Relaxed crystal structures

Rb2KTlF6 (Fm-3m), relaxed in r2SCAN:
{"group": "Fm-3m", "cell": {"a": 9.278}, "sites": [["Rb", "8c", 0.25, 0.25, 0.25], ["K", "4a", 0, 0, 0], ["Tl", "4b", 0.5, 0.5, 0.5], ["F", "24e", 0.2675, 0, 0]]}

Rb2TlAlF6 (Fm-3m), relaxed in r2SCAN:
{"group": "Fm-3m", "cell": {"a": 8.879}, "sites": [["Rb", "8c", 0.25, 0.25, 0.25], ["Tl", "4a", 0, 0, 0], ["Al", "4b", 0.5, 0.5, 0.5], ["F", "24e", 0.2958, 0, 0]]}

Cs2TlScF6 (Fm-3m), relaxed in r2SCAN:
{"group": "Fm-3m", "cell": {"a": 9.37}, "sites": [["Cs", "8c", 0.25, 0.25, 0.25], ["Tl", "4a", 0, 0, 0], ["Sc", "4b", 0.5, 0.5, 0.5], ["F", "24e", 0.2846, 0, 0]]}

Cs2TlBF6 (Fm-3m), relaxed in r2SCAN:
{"group": "Fm-3m", "cell": {"a": 8.751}, "sites": [["Cs", "8c", 0.25, 0.25, 0.25], ["Tl", "4a", 0, 0, 0], ["B", "4b", 0.5, 0.5, 0.5], ["F", "24e", 0.3126, 0, 0]]}

Fr2TlAlF6 (Fm-3m), relaxed in r2SCAN:
{"group": "Fm-3m", "cell": {"a": 9.136}, "sites": [["Fr", "8c", 0.25, 0.25, 0.25], ["Tl", "4a", 0, 0, 0], ["Al", "4b", 0.5, 0.5, 0.5], ["F", "24e", 0.3001, 0, 0]]}

KTl2YF6 (Fm-3m), relaxed in r2SCAN:
{"group": "Fm-3m", "cell": {"a": 9.28}, "sites": [["Tl", "8c", 0.25, 0.25, 0.25], ["K", "4a", 0, 0, 0], ["Y", "4b", 0.5, 0.5, 0.5], ["F", "24e", 0.2678, 0, 0]]}
